Relaxed structures: ZrNb2Te6

Sheets with different numbers of layers were taken from layered ZrNb2Te6, stacked as in the bulk. Each sheet stands free in vacuum, and its atoms and in-plane lattice relaxed.

ZrNb2Te6 (C2/m), relaxed in rVV10:
{"group": "C2/m", "cell": {"a": 15.103, "b": 3.749, "c": 9.614, "beta": 108.71}, "sites": [["Nb", "4i", 0.1433, 0.5, 0.2961], ["Te", "4i", 0.0089, 0, 0.3137], ["Te", "4i", 0.152, 0.5, 0.016], ["Te", "4i", 0.2024, 0.5, 0.6214], ["Zr", "2a", 0, 0, 0]]}

A sheet of ZrNb2Te6 (C2/m), 1 layer, relaxed in r2SCAN+D3(BJ) (doubtful: the cells may differ in a second way, such as a distortion that only some of them made, so their differences needn't come from the stated change):
9
Lattice="3.7572 0 0 -1.8786 9.8344 0 0 0 17.0085" pbc="T T F"
Te 1.879 5.485 6.645
Te 0 2.278 6.73
Te 0 8.659 6.686
Zr 0 0 8.504
Nb 1.879 3.423 8.505
Nb 0 6.411 8.504
Te 1.879 1.175 10.323
Te 1.879 7.556 10.279
Te 0 4.349 10.363

A sheet of ZrNb2Te6 (C2/m), 1 layer, relaxed in rVV10:
9
Lattice="3.7582 0 0 -1.8791 10.0188 0 0 0 17.0085" pbc="T T F"
Te 0 2.257 6.601
Te 0 8.909 6.557
Te 1.879 5.523 6.821
Zr 0 0 8.504
Nb 1.879 3.123 8.531
Nb 0 6.896 8.477
Te 0 4.496 10.188
Te 1.879 7.762 10.408
Te 1.879 1.11 10.451

A sheet of ZrNb2Te6 (C2/m), 2 layers, relaxed in r2SCAN+D3(BJ) (doubtful: the cells may differ in a second way, such as a distortion that only some of them made, so their differences needn't come from the stated change):
18
Lattice="3.7609 0 0 -1.8804 9.8144 0 0 0 23.7951" pbc="T T F"
Te 1.88 5.474 6.648
Te 0 2.302 6.731
Te 0 8.619 6.669
Zr 0 0.004 8.467
Nb 1.88 3.441 8.533
Nb 0 6.372 8.528
Te 1.88 1.157 10.282
Te 1.88 7.553 10.265
Te 0 4.342 10.391
Te 0 8.684 13.405
Te 0 2.056 13.513
Te 1.88 5.473 13.53
Zr 1.88 3.208 15.328
Nb 0 6.655 15.267
Nb 1.88 9.586 15.263
Te 1.88 0.91 17.064
Te 0 4.408 17.126
Te 1.88 7.553 17.147

A sheet of ZrNb2Te6 (C2/m), 2 layers, relaxed in rVV10:
18
Lattice="3.7514 0 0 -1.8757 10.1126 0 0 0 23.7951" pbc="T T F"
Te 0 2.25 6.539
Te 0 8.954 6.518
Te 1.876 5.552 6.942
Nb 1.876 3.012 8.503
Nb 0 7.061 8.531
Zr 1.876 10.095 8.468
Te 0 4.525 10.062
Te 1.876 1.069 10.436
Te 1.876 7.887 10.449
Te 1.876 5.535 13.347
Te 0 2.241 13.359
Te 0 8.898 13.733
Nb 0 0.298 15.293
Zr 1.876 3.327 15.327
Nb 0 6.361 15.264
Te 1.876 7.871 16.853
Te 1.876 1.06 17.256
Te 0 4.469 17.277
